Relaxed crystal structures

CrOF3 (P42/mnm), relaxed in r2SCAN+rVV10:
{"group": "P4_2/mnm", "cell": {"a": 8.047, "c": 3.514}, "sites": [["Cr", "4f", 0.1372, 0.1372, 0], ["F", "4g", 0.1032, 0.8968, 0], ["O", "4g", 0.3706, 0.6294, 0], ["F", "8i", 0.1161, 0.3489, 0]]}

MoOCl3 (P42/mnm), relaxed in r2SCAN+rVV10:
{"group": "P4_2/mnm", "cell": {"a": 10.74, "c": 3.726}, "sites": [["Mo", "4f", 0.0995, 0.0995, 0], ["Cl", "4g", 0.1251, 0.8749, 0], ["O", "4g", 0.4095, 0.5905, 0], ["Cl", "8i", 0.1034, 0.3139, 0]]}

OsOF3 (P42/mnm), relaxed in r2SCAN+rVV10:
{"group": "P4_2/mnm", "cell": {"a": 8.237, "c": 3.687}, "sites": [["Os", "4f", 0.139, 0.139, 0], ["F", "4g", 0.1081, 0.8919, 0], ["O", "4g", 0.3662, 0.6338, 0], ["F", "8i", 0.1336, 0.3635, 0]]}

ReF4 (P42/mnm), relaxed in r2SCAN+rVV10:
{"group": "P4_2/mnm", "cell": {"a": 8.062, "c": 3.967}, "sites": [["Re", "4f", 0.1454, 0.1454, 0], ["F", "4g", 0.1077, 0.8923, 0], ["F", "4g", 0.3622, 0.6378, 0], ["F", "8i", 0.146, 0.3772, 0]]}

RuOF3 (P42/mnm), relaxed in r2SCAN+rVV10:
{"group": "P4_2/mnm", "cell": {"a": 8.192, "c": 3.661}, "sites": [["Ru", "4f", 0.1392, 0.1392, 0], ["F", "4g", 0.1072, 0.8928, 0], ["O", "4g", 0.3667, 0.6333, 0], ["F", "8i", 0.1297, 0.3621, 0]]}

RuOF3 (P42/mnm), relaxed in r2SCAN:
{"group": "P4_2/mnm", "cell": {"a": 8.46, "c": 3.665}, "sites": [["Ru", "4f", 0.1351, 0.1351, 0], ["F", "4g", 0.104, 0.896, 0], ["O", "4g", 0.3705, 0.6295, 0], ["F", "8i", 0.1261, 0.351, 0]]}

RuOCl2F (P42/mnm), relaxed in r2SCAN+rVV10:
{"group": "P4_2/mnm", "cell": {"a": 10.175, "c": 3.671}, "sites": [["Ru", "4f", 0.1141, 0.1141, 0], ["F", "4g", 0.0876, 0.9124, 0], ["O", "4g", 0.3927, 0.6073, 0], ["Cl", "8i", 0.1037, 0.3316, 0]]}

RuOClF2 (P42/mnm), relaxed in r2SCAN+rVV10:
{"group": "P4_2/mnm", "cell": {"a": 9.467, "c": 3.672}, "sites": [["Ru", "4f", 0.1329, 0.1329, 0], ["Cl", "4g", 0.1201, 0.8799, 0], ["O", "4g", 0.3691, 0.6309, 0], ["F", "8i", 0.1219, 0.3284, 0]]}

RuOCl2F (P42/mnm), relaxed in r2SCAN:
{"group": "P4_2/mnm", "cell": {"a": 10.611, "c": 3.677}, "sites": [["Ru", "4f", 0.1097, 0.1097, 0], ["F", "4g", 0.0836, 0.9164, 0], ["O", "4g", 0.3966, 0.6034, 0], ["Cl", "8i", 0.0968, 0.3183, 0]]}

RuOCl2F (Immm), relaxed in r2SCAN+rVV10:
{"group": "Immm", "cell": {"a": 12.159, "b": 18.084, "c": 3.667}, "sites": [["Ru", "4e", 0.2389, 0, 0], ["Ru", "4g", 0, 0.1576, 0], ["O", "4f", 0.2311, 0, 0.5], ["O", "4h", 0, 0.1523, 0.5], ["F", "8n", 0.1101, 0.0725, 0], ["Cl", "8n", 0.3594, 0.0922, 0], ["Cl", "8n", 0.1357, 0.2395, 0]]}

RuOCl2F (C2/m), relaxed in r2SCAN+rVV10:
{"group": "C2/m", "cell": {"a": 11.597, "b": 3.67, "c": 9.509, "beta": 114.77}, "sites": [["Ru", "4i", 0.1134, 0, 0.1759], ["O", "4i", 0.1068, 0.5, 0.1664], ["F", "4i", 0.0818, 0, 0.9459], ["Cl", "4i", 0.3226, 0, 0.2592], ["Cl", "4i", 0.107, 0, 0.4063]]}
